Relaxed structures from a DFT study of SF6 adsorbed on bare C54-TiSi2(001)

They can include metastable forms and reference structures, such as a clean host or a free molecule. Learned potentials proposed many of the starting structures, and made any amorphous part.

A slab (6 F, 1 S, 64 Si and 32 Ti atoms), relaxed in r2SCAN+rVV10 with the first 48 atoms held:
103
Lattice="12.5473 0 0 -1.763 12.492 0 0 0 27" pbc="T T F"
Si 4.962 0.254 5
Ti 2.242 0.781 5
Si 12.07 1.307 5
Si 9.447 1.816 5
Ti 6.727 2.342 5
Si 4.008 2.869 5
Si 1.384 3.377 5
Ti 11.212 3.904 5
Si 8.493 4.43 5
Si 5.869 4.939 5
Ti 3.15 5.465 5
Si 0.43 5.992 5
Si 10.354 6.5 5
Ti 7.635 7.027 5
Si 4.915 7.553 5
Si 2.292 8.062 5
Ti -0.428 8.588 5
Si 9.4 9.115 5
Si 6.776 9.623 5
Ti 4.057 10.15 5
Si 1.337 10.676 5
Si -1.286 11.184 5
Ti 8.542 11.711 5
Si 5.822 12.238 5
Ti 0 0 7.127
Si 9.828 0.527 7.127
Si 7.204 1.035 7.127
Ti 4.485 1.562 7.127
Si 1.765 2.088 7.127
Si 11.689 2.596 7.127
Ti 8.97 3.123 7.127
Si 6.25 3.65 7.127
Si 3.627 4.158 7.127
Ti 0.907 4.684 7.127
Si 10.735 5.211 7.127
Si 8.112 5.719 7.127
Ti 5.392 6.246 7.127
Si 2.673 6.773 7.127
Si 0.049 7.281 7.127
Ti 9.877 7.808 7.127
Si 7.157 8.334 7.127
Si 4.534 8.842 7.127
Ti 1.815 9.369 7.127
Si -0.905 9.896 7.127
Si 9.019 10.404 7.127
Ti 6.299 10.931 7.127
Si 3.58 11.457 7.127
Si 0.956 11.965 7.127
Ti 6.259 0.008 9.244
Ti 2.719 3.1 9.227
Si -0.014 3.638 9.248
Si 7.228 11.975 9.246
Si 3.55 0.549 9.285
Si 0.921 1.049 9.25
Ti 10.759 1.568 9.281
Si 8.052 2.07 9.253
Si 5.434 2.557 9.286
Si 9.897 4.178 9.291
Ti 7.171 4.69 9.326
Si 4.478 5.185 9.266
Si 1.857 5.652 9.321
Ti -0.873 6.236 9.345
Si 8.957 6.793 9.32
Si 6.305 7.301 9.255
Ti 3.613 7.802 9.332
Si 0.901 8.317 9.261
Si 10.786 8.874 9.265
Si 5.36 9.958 9.28
Si 2.727 10.427 9.258
Ti 0.034 10.939 9.315
Si 9.862 11.452 9.291
Ti 8.074 9.368 9.353
Si 7.693 3.204 11.35
Si 10.996 7.673 11.316
Si 7.503 10.803 11.325
Si 11.264 0.208 11.374
Ti 8.566 0.788 11.404
Si 5.838 1.223 11.443
Si 3.155 1.857 11.416
Ti 0.442 2.369 11.381
Si 10.283 2.95 11.382
Ti 4.991 3.862 11.394
Si 2.287 4.24 11.424
Si -0.301 4.854 11.447
Si 6.621 6.185 11.355
Si 4.049 6.297 11.398
Ti 1.355 7.012 11.433
Ti 5.724 8.628 11.362
Si 3.047 9.251 11.368
Si 0.523 9.445 11.361
Ti 2.227 11.727 11.402
Si -0.463 12.412 11.35
Si 4.934 11.299 11.452
Ti 9.404 5.463 11.595
Si 8.442 8.003 11.604
Ti 10.369 10.186 11.573
F 0.238 5.883 12.835
F 9.441 5.458 13.399
F 10.319 10.157 13.388
S 8.605 8.225 14.086
F 7.755 9.591 14.08
F 7.454 7.141 14.273
F 8.531 8.399 15.807

A slab (6 F, 1 S, 64 Si and 32 Ti atoms), relaxed in r2SCAN+rVV10 with the first 48 atoms held:
103
Lattice="12.5473 0 0 -1.763 12.492 0 0 0 27" pbc="T T F"
Si 4.962 0.254 5
Ti 2.242 0.781 5
Si 12.07 1.307 5
Si 9.447 1.816 5
Ti 6.727 2.342 5
Si 4.008 2.869 5
Si 1.384 3.377 5
Ti 11.212 3.904 5
Si 8.493 4.43 5
Si 5.869 4.939 5
Ti 3.15 5.465 5
Si 0.43 5.992 5
Si 10.354 6.5 5
Ti 7.635 7.027 5
Si 4.915 7.553 5
Si 2.292 8.062 5
Ti -0.428 8.588 5
Si 9.4 9.115 5
Si 6.776 9.623 5
Ti 4.057 10.15 5
Si 1.337 10.676 5
Si -1.286 11.184 5
Ti 8.542 11.711 5
Si 5.822 12.238 5
Ti 0 0 7.127
Si 9.828 0.527 7.127
Si 7.204 1.035 7.127
Ti 4.485 1.562 7.127
Si 1.765 2.088 7.127
Si 11.689 2.596 7.127
Ti 8.97 3.123 7.127
Si 6.25 3.65 7.127
Si 3.627 4.158 7.127
Ti 0.907 4.684 7.127
Si 10.735 5.211 7.127
Si 8.112 5.719 7.127
Ti 5.392 6.246 7.127
Si 2.673 6.773 7.127
Si 0.049 7.281 7.127
Ti 9.877 7.808 7.127
Si 7.157 8.334 7.127
Si 4.534 8.842 7.127
Ti 1.815 9.369 7.127
Si -0.905 9.896 7.127
Si 9.019 10.404 7.127
Ti 6.299 10.931 7.127
Si 3.58 11.457 7.127
Si 0.956 11.965 7.127
Si 8.064 2.063 9.245
Ti 8.076 9.378 9.243
Ti 4.524 12.482 9.237
Si 3.56 0.518 9.25
Si 0.929 1.027 9.301
Ti 10.752 1.554 9.303
Si 5.416 2.557 9.31
Si -0.02 3.625 9.283
Si 9.87 4.191 9.281
Si 4.487 5.185 9.275
Si 1.834 5.684 9.3
Ti -0.872 6.249 9.302
Si 8.943 6.804 9.316
Si 6.304 7.314 9.252
Ti 3.591 7.811 9.3
Si 0.874 8.362 9.263
Si 10.788 8.857 9.251
Si 5.352 9.926 9.29
Si 2.746 10.422 9.26
Ti 0.023 10.925 9.262
Si 9.861 11.435 9.251
Si 7.245 11.933 9.287
Ti 2.697 3.132 9.392
Ti 7.178 4.691 9.352
Si 11.256 0.091 11.34
Si 3.26 1.649 11.343
Si 7.714 3.181 11.34
Ti 1.352 7.058 11.343
Si 11.141 7.688 11.332
Ti 8.563 0.763 11.398
Si 5.873 1.2 11.427
Si 10.27 3.016 11.358
Si -0.288 4.848 11.358
Si 6.631 6.204 11.355
Si 4.053 6.352 11.357
Si 8.514 8.149 11.423
Ti 5.796 8.623 11.407
Si 3.078 9.234 11.367
Si 0.529 9.588 11.396
Ti 10.335 10.143 11.413
Si 7.602 10.63 11.417
Si 4.987 11.254 11.422
Ti 2.272 11.716 11.415
Si -0.45 12.229 11.386
Ti 0.416 2.287 11.579
Ti 5.015 3.869 11.566
Ti 9.406 5.498 11.593
Si 2.224 4.575 11.677
F 0.578 2.227 13.38
F 5.015 3.741 13.371
F 9.331 5.537 13.381
S 2.409 4.111 14.15
F 0.936 4.663 14.335
F 3.228 5.465 14.299
F 2.461 4.057 15.883

A slab (6 F, 1 S, 64 Si and 32 Ti atoms), relaxed in r2SCAN+rVV10 with the first 48 atoms held:
103
Lattice="12.5473 0 0 -1.763 12.492 0 0 0 27" pbc="T T F"
Si 4.962 0.254 5
Ti 2.242 0.781 5
Si 12.07 1.307 5
Si 9.447 1.816 5
Ti 6.727 2.342 5
Si 4.008 2.869 5
Si 1.384 3.377 5
Ti 11.212 3.904 5
Si 8.493 4.43 5
Si 5.869 4.939 5
Ti 3.15 5.465 5
Si 0.43 5.992 5
Si 10.354 6.5 5
Ti 7.635 7.027 5
Si 4.915 7.553 5
Si 2.292 8.062 5
Ti -0.428 8.588 5
Si 9.4 9.115 5
Si 6.776 9.623 5
Ti 4.057 10.15 5
Si 1.337 10.676 5
Si -1.286 11.184 5
Ti 8.542 11.711 5
Si 5.822 12.238 5
Ti 0 0 7.127
Si 9.828 0.527 7.127
Si 7.204 1.035 7.127
Ti 4.485 1.562 7.127
Si 1.765 2.088 7.127
Si 11.689 2.596 7.127
Ti 8.97 3.123 7.127
Si 6.25 3.65 7.127
Si 3.627 4.158 7.127
Ti 0.907 4.684 7.127
Si 10.735 5.211 7.127
Si 8.112 5.719 7.127
Ti 5.392 6.246 7.127
Si 2.673 6.773 7.127
Si 0.049 7.281 7.127
Ti 9.877 7.808 7.127
Si 7.157 8.334 7.127
Si 4.534 8.842 7.127
Ti 1.815 9.369 7.127
Si -0.905 9.896 7.127
Si 9.019 10.404 7.127
Ti 6.299 10.931 7.127
Si 3.58 11.457 7.127
Si 0.956 11.965 7.127
Si 3.566 0.512 9.245
Si 9.905 4.156 9.249
Si 8.958 6.759 9.249
Si 2.752 10.413 9.25
Ti -0.001 10.951 9.225
Ti 6.283 0 9.253
Si 0.929 1.012 9.278
Ti 10.784 1.55 9.314
Si 8.046 2.08 9.255
Si 5.42 2.584 9.294
Ti 2.679 3.13 9.335
Si -0.026 3.685 9.288
Ti 7.192 4.67 9.275
Si 4.467 5.22 9.332
Si 1.848 5.747 9.274
Ti -0.873 6.244 9.253
Si 6.315 7.298 9.279
Si 0.869 8.393 9.321
Si 10.824 8.799 9.29
Ti 8.101 9.362 9.32
Si 5.358 9.895 9.312
Si 9.854 11.434 9.265
Si 7.225 11.973 9.25
Ti 3.606 7.81 9.403
Si 3.191 1.648 11.334
Si 7.691 3.26 11.338
Si 6.729 6.091 11.34
Si 7.584 10.849 11.344
Si 11.317 0.109 11.398
Ti 8.525 0.787 11.395
Si 5.813 1.283 11.39
Ti 0.445 2.341 11.367
Si 10.278 2.99 11.353
Si 2.143 4.621 11.404
Si -0.441 4.967 11.447
Ti 9.407 5.437 11.399
Ti 1.308 7.059 11.445
Si 8.695 7.909 11.352
Si 2.983 9.221 11.446
Si 0.427 9.872 11.438
Ti 10.332 10.093 11.393
Si 4.978 11.207 11.407
Ti 2.28 11.701 11.391
Si -0.431 12.236 11.426
Si 11.22 7.426 11.461
Ti 4.962 3.841 11.574
Si 4.215 6.374 11.59
Ti 5.89 8.626 11.587
F 2.304 8.201 12.835
F 4.829 3.72 13.394
F 5.962 8.702 13.379
S 4.088 5.972 14.177
F 5.66 5.982 14.297
F 3.814 7.439 14.655
F 4.08 5.497 15.827

A slab (6 F, 1 S, 64 Si and 32 Ti atoms), relaxed in r2SCAN+rVV10 with the first 48 atoms held:
103
Lattice="12.5473 0 0 -1.763 12.492 0 0 0 27" pbc="T T F"
Si 4.962 0.254 5
Ti 2.242 0.781 5
Si 12.07 1.307 5
Si 9.447 1.816 5
Ti 6.727 2.342 5
Si 4.008 2.869 5
Si 1.384 3.377 5
Ti 11.212 3.904 5
Si 8.493 4.43 5
Si 5.869 4.939 5
Ti 3.15 5.465 5
Si 0.43 5.992 5
Si 10.354 6.5 5
Ti 7.635 7.027 5
Si 4.915 7.553 5
Si 2.292 8.062 5
Ti -0.428 8.588 5
Si 9.4 9.115 5
Si 6.776 9.623 5
Ti 4.057 10.15 5
Si 1.337 10.676 5
Si -1.286 11.184 5
Ti 8.542 11.711 5
Si 5.822 12.238 5
Ti 0 0 7.127
Si 9.828 0.527 7.127
Si 7.204 1.035 7.127
Ti 4.485 1.562 7.127
Si 1.765 2.088 7.127
Si 11.689 2.596 7.127
Ti 8.97 3.123 7.127
Si 6.25 3.65 7.127
Si 3.627 4.158 7.127
Ti 0.907 4.684 7.127
Si 10.735 5.211 7.127
Si 8.112 5.719 7.127
Ti 5.392 6.246 7.127
Si 2.673 6.773 7.127
Si 0.049 7.281 7.127
Ti 9.877 7.808 7.127
Si 7.157 8.334 7.127
Si 4.534 8.842 7.127
Ti 1.815 9.369 7.127
Si -0.905 9.896 7.127
Si 9.019 10.404 7.127
Ti 6.299 10.931 7.127
Si 3.58 11.457 7.127
Si 0.956 11.965 7.127
Si 1.82 5.752 9.245
Ti 3.583 7.822 9.237
Si 10.797 8.876 9.249
Ti 8.088 9.373 9.249
Ti 0.042 10.923 9.243
Ti 6.27 0.001 9.307
Si 3.583 0.494 9.252
Si 0.943 0.978 9.28
Ti 10.776 1.55 9.287
Si 8.051 2.088 9.335
Si 5.402 2.623 9.275
Ti 2.689 3.121 9.348
Si -0.003 3.639 9.254
Si 9.893 4.162 9.29
Si 4.469 5.255 9.316
Ti -0.876 6.25 9.328
Si 8.946 6.784 9.302
Si 6.319 7.283 9.254
Si 0.864 8.372 9.285
Si 5.38 9.877 9.254
Si 2.763 10.374 9.281
Si 9.846 11.452 9.26
Si 7.238 11.963 9.301
Ti 7.189 4.674 9.379
Si 2.17 4.633 11.345
Si 6.615 6.142 11.346
Si 11.154 7.737 11.34
Si 5.013 11.028 11.341
Si 11.33 0.173 11.351
Si 5.77 1.465 11.356
Si 3.185 1.591 11.369
Ti 0.499 2.304 11.362
Si 10.229 2.934 11.369
Si -0.362 4.748 11.368
Si 4.008 6.629 11.433
Ti 1.319 7.062 11.39
Si 8.548 8.077 11.385
Ti 5.857 8.589 11.412
Si 3.129 9.064 11.415
Si 0.484 9.701 11.436
Ti 10.303 10.159 11.421
Si 7.618 10.664 11.386
Ti 2.318 11.676 11.399
Si -0.404 12.155 11.434
Ti 8.537 0.734 11.621
Si 7.673 3.272 11.621
Ti 4.858 3.943 11.568
Ti 9.465 5.51 11.569
F 8.532 0.607 13.409
F 4.82 4.081 13.373
F 9.359 5.612 13.374
S 7.475 3.776 14.127
F 6.643 2.457 14.332
F 8.929 3.231 14.363
F 7.384 3.973 15.832

A slab (6 F, 1 S, 64 Si and 32 Ti atoms), relaxed in r2SCAN+rVV10 with the first 48 atoms held:
103
Lattice="12.5473 0 0 -1.763 12.492 0 0 0 27" pbc="T T F"
Si 4.962 0.254 5
Ti 2.242 0.781 5
Si 12.07 1.307 5
Si 9.447 1.816 5
Ti 6.727 2.342 5
Si 4.008 2.869 5
Si 1.384 3.377 5
Ti 11.212 3.904 5
Si 8.493 4.43 5
Si 5.869 4.939 5
Ti 3.15 5.465 5
Si 0.43 5.992 5
Si 10.354 6.5 5
Ti 7.635 7.027 5
Si 4.915 7.553 5
Si 2.292 8.062 5
Ti -0.428 8.588 5
Si 9.4 9.115 5
Si 6.776 9.623 5
Ti 4.057 10.15 5
Si 1.337 10.676 5
Si -1.286 11.184 5
Ti 8.542 11.711 5
Si 5.822 12.238 5
Ti 0 0 7.127
Si 9.828 0.527 7.127
Si 7.204 1.035 7.127
Ti 4.485 1.562 7.127
Si 1.765 2.088 7.127
Si 11.689 2.596 7.127
Ti 8.97 3.123 7.127
Si 6.25 3.65 7.127
Si 3.627 4.158 7.127
Ti 0.907 4.684 7.127
Si 10.735 5.211 7.127
Si 8.112 5.719 7.127
Ti 5.392 6.246 7.127
Si 2.673 6.773 7.127
Si 0.049 7.281 7.127
Ti 9.877 7.808 7.127
Si 7.157 8.334 7.127
Si 4.534 8.842 7.127
Ti 1.815 9.369 7.127
Si -0.905 9.896 7.127
Si 9.019 10.404 7.127
Ti 6.299 10.931 7.127
Si 3.58 11.457 7.127
Si 0.956 11.965 7.127
Ti 2.679 3.131 9.243
Ti 7.181 4.681 9.249
Si 4.472 5.178 9.249
Ti -0.862 6.232 9.236
Si 0.902 8.302 9.245
Ti 6.255 0.011 9.287
Si 3.541 0.583 9.279
Si 0.901 1.068 9.252
Ti 10.762 1.561 9.307
Si 8.031 2.09 9.3
Si 5.423 2.602 9.26
Si -0.041 3.68 9.281
Si 9.889 4.176 9.254
Si 1.857 5.681 9.285
Si 8.95 6.771 9.255
Si 6.323 7.27 9.302
Ti 3.598 7.804 9.329
Si 10.801 8.799 9.316
Si 5.376 9.892 9.29
Si 2.724 10.414 9.254
Ti 0.033 10.933 9.349
Si 9.868 11.431 9.275
Si 7.218 11.966 9.335
Ti 8.081 9.38 9.378
Si 10.258 3.027 11.341
Si 4.115 6.316 11.34
Si 8.656 7.912 11.347
Si 0.553 9.421 11.345
Si 11.264 0.097 11.355
Si 5.702 1.388 11.351
Si 3.125 1.901 11.434
Ti 0.404 2.378 11.399
Si 7.652 3.388 11.385
Ti 4.967 3.895 11.421
Si 2.24 4.351 11.437
Si -0.408 4.99 11.416
Ti 9.412 5.465 11.412
Si 6.72 5.979 11.385
Ti 1.403 6.991 11.39
Si 11.261 7.425 11.433
Si 3.084 9.306 11.368
Si 5.04 11.12 11.368
Ti 2.224 11.75 11.362
Si -0.462 12.463 11.368
Ti 8.496 0.828 11.621
Ti 5.804 8.545 11.57
Ti 10.413 10.111 11.568
Si 7.597 10.783 11.619
F 8.501 0.953 13.409
F 5.909 8.442 13.375
F 10.454 9.976 13.373
S 7.795 10.279 14.124
F 8.629 11.596 14.331
F 6.342 10.826 14.359
F 7.883 10.081 15.831

A slab (6 F, 1 S, 64 Si and 32 Ti atoms), relaxed in rev-vdW-DF2 with the first 48 atoms held:
103
Lattice="12.6175 0 0 -1.7729 12.5619 0 0 0 27.1512" pbc="T T F"
Si 4.99 0.255 5.028
Ti 2.255 0.785 5.028
Si 12.138 1.314 5.028
Si 9.5 1.826 5.028
Ti 6.765 2.355 5.028
Si 4.03 2.885 5.028
Si 1.392 3.396 5.028
Ti 11.275 3.926 5.028
Si 8.541 4.455 5.028
Si 5.902 4.967 5.028
Ti 3.168 5.496 5.028
Si 0.432 6.026 5.028
Si 10.412 6.536 5.028
Ti 7.678 7.066 5.028
Si 4.942 7.595 5.028
Si 2.305 8.107 5.028
Ti -0.43 8.636 5.028
Si 9.453 9.166 5.028
Si 6.814 9.677 5.028
Ti 4.08 10.207 5.028
Si 1.344 10.736 5.028
Si -1.293 11.247 5.028
Ti 8.59 11.777 5.028
Si 5.855 12.306 5.028
Ti 0 0 7.167
Si 9.883 0.53 7.167
Si 7.244 1.041 7.167
Ti 4.51 1.571 7.167
Si 1.775 2.1 7.167
Si 11.755 2.611 7.167
Ti 9.02 3.141 7.167
Si 6.285 3.67 7.167
Si 3.647 4.181 7.167
Ti 0.912 4.71 7.167
Si 10.795 5.24 7.167
Si 8.157 5.751 7.167
Ti 5.422 6.281 7.167
Si 2.688 6.811 7.167
Si 0.049 7.322 7.167
Ti 9.932 7.852 7.167
Si 7.197 8.381 7.167
Si 4.559 8.892 7.167
Ti 1.825 9.421 7.167
Si -0.91 9.951 7.167
Si 9.069 10.462 7.167
Ti 6.334 10.992 7.167
Si 3.6 11.521 7.167
Si 0.961 12.032 7.167
Si 3.587 0.524 9.3
Ti 10.81 1.563 9.345
Si 8.113 2.084 9.296
Si -0.014 3.648 9.339
Si 9.927 4.208 9.336
Si 4.513 5.219 9.33
Si 1.836 5.723 9.345
Ti -0.875 6.282 9.349
Si 6.335 7.343 9.305
Ti 3.614 7.856 9.344
Si 0.888 8.409 9.312
Si 10.842 8.899 9.305
Ti 8.124 9.429 9.306
Si 5.393 9.977 9.334
Si 2.755 10.472 9.315
Ti 0.023 10.985 9.312
Si 9.923 11.509 9.306
Si 7.274 12.006 9.329
Ti 4.546 12.554 9.294
Si 0.925 1.033 9.356
Si 5.435 2.583 9.357
Ti 2.709 3.154 9.442
Ti 7.218 4.717 9.392
Si 9.004 6.825 9.361
Si 11.31 0.113 11.414
Ti 8.598 0.775 11.444
Si 3.259 1.659 11.411
Si 10.334 3.007 11.425
Si 7.755 3.22 11.404
Si -0.298 4.884 11.428
Si 6.665 6.214 11.422
Si 4.064 6.411 11.424
Ti 1.353 7.097 11.402
Si 11.217 7.719 11.404
Si 3.109 9.265 11.44
Si 5.885 1.243 11.475
Si 8.585 8.144 11.471
Ti 5.84 8.663 11.452
Si 0.533 9.65 11.461
Ti 10.385 10.199 11.457
Si 7.629 10.729 11.468
Si 5.017 11.287 11.478
Ti 2.289 11.781 11.459
Si -0.453 12.285 11.456
Ti 0.42 2.301 11.637
Ti 5.034 3.896 11.621
Si 2.235 4.598 11.727
Ti 9.466 5.516 11.651
F 0.608 2.243 13.448
F 5.016 3.762 13.437
F 9.388 5.543 13.45
S 2.404 4.186 14.227
F 0.909 4.75 14.397
F 3.226 5.568 14.358
F 2.453 4.152 15.992

A slab (6 F, 1 S, 64 Si and 32 Ti atoms), relaxed in vdW-DF2 with the first 48 atoms held:
103
Lattice="12.8861 0 0 -1.8106 12.8293 0 0 0 27.729" pbc="T T F"
Si 5.096 0.261 5.135
Ti 2.303 0.802 5.135
Si 12.396 1.342 5.135
Si 9.702 1.865 5.135
Ti 6.909 2.405 5.135
Si 4.116 2.946 5.135
Si 1.421 3.468 5.135
Ti 11.515 4.009 5.135
Si 8.722 4.55 5.135
Si 6.028 5.072 5.135
Ti 3.235 5.613 5.135
Si 0.442 6.154 5.135
Si 10.634 6.676 5.135
Ti 7.841 7.217 5.135
Si 5.048 7.757 5.135
Si 2.354 8.28 5.135
Ti -0.44 8.82 5.135
Si 9.654 9.361 5.135
Si 6.959 9.883 5.135
Ti 4.166 10.424 5.135
Si 1.373 10.964 5.135
Si -1.321 11.486 5.135
Ti 8.773 12.027 5.135
Si 5.979 12.568 5.135
Ti 0 0 7.319
Si 10.093 0.541 7.319
Si 7.399 1.063 7.319
Ti 4.606 1.604 7.319
Si 1.813 2.144 7.319
Si 12.005 2.666 7.319
Ti 9.212 3.207 7.319
Si 6.419 3.749 7.319
Si 3.725 4.27 7.319
Ti 0.931 4.811 7.319
Si 11.025 5.352 7.319
Si 8.331 5.873 7.319
Ti 5.538 6.415 7.319
Si 2.745 6.956 7.319
Si 0.05 7.478 7.319
Ti 10.144 8.019 7.319
Si 7.35 8.559 7.319
Si 4.656 9.081 7.319
Ti 1.864 9.622 7.319
Si -0.929 10.163 7.319
Si 9.262 10.685 7.319
Ti 6.469 11.226 7.319
Si 3.677 11.766 7.319
Si 0.982 12.288 7.319
Si 3.696 0.549 9.488
Si 0.92 1.087 9.514
Ti 11.033 1.611 9.548
Si 8.26 2.155 9.489
Si 5.546 2.663 9.527
Si -0.006 3.731 9.526
Si 10.15 4.295 9.491
Si 4.641 5.306 9.469
Si 1.84 5.826 9.479
Ti -0.881 6.413 9.526
Si 6.514 7.476 9.511
Si 0.922 8.579 9.469
Si 11.046 9.065 9.507
Ti 8.286 9.643 9.538
Si 5.502 10.2 9.509
Si 2.817 10.68 9.507
Ti 0.021 11.215 9.539
Si 10.126 11.769 9.492
Si 7.424 12.253 9.508
Ti 4.639 12.812 9.529
Ti 2.769 3.22 9.649
Ti 7.377 4.837 9.603
Si 9.196 6.95 9.563
Ti 3.681 8.019 9.558
Ti 1.416 7.202 11.529
Si 11.592 0.1 11.642
Ti 8.753 0.82 11.623
Si 3.28 1.649 11.624
Si 10.481 3.13 11.641
Si 7.924 3.29 11.634
Si -0.282 4.973 11.623
Si 4.068 6.39 11.598
Si 11.37 7.879 11.625
Ti 6.023 8.848 11.633
Ti 10.651 10.43 11.645
Ti 2.296 12.037 11.641
Si -0.507 12.703 11.624
Si 6.571 6.313 11.703
Si 3.071 9.512 11.69
Si 0.516 9.656 11.67
Ti 5.132 3.98 11.761
Ti 9.727 5.611 11.794
Si 7.817 11.139 11.793
Si 5.118 11.342 11.801
Ti 0.385 2.36 11.851
Si 2.219 4.707 12.044
Si 6.179 0.711 12.12
Si 8.569 8.942 12.142
F 5.063 3.573 13.57
F 9.366 5.856 13.576
F 0.529 2.354 13.698
S 2.431 4.329 14.573
F 3.425 5.655 14.632
F 0.915 4.962 14.728
F 2.474 4.451 16.397

A slab (6 F, 1 S, 64 Si and 32 Ti atoms), relaxed in optB88-vdW with the first 48 atoms held:
103
Lattice="12.6778 0 0 -1.7814 12.6219 0 0 0 27.2808" pbc="T T F"
Si 5.014 0.257 5.052
Ti 2.265 0.789 5.052
Si 12.195 1.321 5.052
Si 9.545 1.835 5.052
Ti 6.797 2.366 5.052
Si 4.05 2.899 5.052
Si 1.398 3.412 5.052
Ti 11.329 3.945 5.052
Si 8.581 4.476 5.052
Si 5.93 4.99 5.052
Ti 3.183 5.522 5.052
Si 0.434 6.054 5.052
Si 10.462 6.568 5.052
Ti 7.714 7.1 5.052
Si 4.966 7.632 5.052
Si 2.316 8.146 5.052
Ti -0.433 8.677 5.052
Si 9.498 9.21 5.052
Si 6.847 9.723 5.052
Ti 4.099 10.256 5.052
Si 1.351 10.787 5.052
Si -1.299 11.3 5.052
Ti 8.631 11.833 5.052
Si 5.883 12.365 5.052
Ti 0 0 7.201
Si 9.93 0.532 7.201
Si 7.279 1.046 7.201
Ti 4.532 1.578 7.201
Si 1.783 2.11 7.201
Si 11.811 2.623 7.201
Ti 9.063 3.156 7.201
Si 6.315 3.688 7.201
Si 3.665 4.201 7.201
Ti 0.916 4.733 7.201
Si 10.847 5.265 7.201
Si 8.196 5.779 7.201
Ti 5.448 6.311 7.201
Si 2.701 6.843 7.201
Si 0.049 7.357 7.201
Ti 9.98 7.889 7.201
Si 7.231 8.421 7.201
Si 4.581 8.934 7.201
Ti 1.834 9.466 7.201
Si -0.914 9.999 7.201
Si 9.113 10.512 7.201
Ti 6.364 11.045 7.201
Si 3.617 11.576 7.201
Si 0.966 12.089 7.201
Si 3.605 0.535 9.34
Si 8.152 2.096 9.337
Si 6.363 7.377 9.347
Si 0.898 8.444 9.343
Si 10.889 8.937 9.343
Ti 8.162 9.476 9.337
Si 9.973 11.567 9.343
Ti 4.568 12.614 9.323
Si 0.921 1.053 9.387
Ti 10.857 1.574 9.394
Si 5.467 2.584 9.405
Si -0.013 3.666 9.375
Si 9.969 4.234 9.374
Ti 7.254 4.741 9.441
Si 4.547 5.229 9.362
Si 1.843 5.74 9.373
Ti -0.878 6.311 9.394
Si 9.043 6.867 9.407
Ti 3.633 7.891 9.4
Si 5.419 10.036 9.381
Si 2.765 10.524 9.35
Ti 0.022 11.036 9.373
Si 7.308 12.057 9.377
Ti 2.724 3.168 9.489
Ti 1.375 7.115 11.417
Si 11.266 7.766 11.449
Si 11.356 0.092 11.46
Ti 8.646 0.779 11.483
Si 5.928 1.201 11.543
Si 3.286 1.668 11.459
Si 10.374 3.05 11.469
Si 7.796 3.226 11.453
Si -0.282 4.898 11.466
Si 6.688 6.257 11.477
Si 4.09 6.388 11.458
Si 8.62 8.213 11.527
Ti 5.86 8.711 11.486
Si 3.123 9.345 11.485
Si 0.562 9.634 11.503
Ti 10.446 10.25 11.486
Si 7.667 10.751 11.528
Si 5.033 11.387 11.547
Ti 2.285 11.839 11.49
Si -0.481 12.405 11.48
Ti 0.408 2.318 11.681
Ti 5.069 3.906 11.665
Ti 9.509 5.551 11.692
Si 2.241 4.619 11.799
F 0.583 2.27 13.497
F 5.044 3.757 13.483
F 9.439 5.59 13.495
S 2.41 4.22 14.293
F 3.257 5.595 14.41
F 0.911 4.79 14.454
F 2.45 4.223 16.069

The free adsorbate (6 F and 1 S atoms), relaxed in optB88-vdW:
7
pbc="F F F"
S 0 0 0
F 0.122 1.004 -1.232
F -1.32 -0.624 -0.639
F -0.884 1.069 0.784
F 0.885 -1.069 -0.784
F 1.321 0.624 0.639
F -0.122 -1.004 1.232
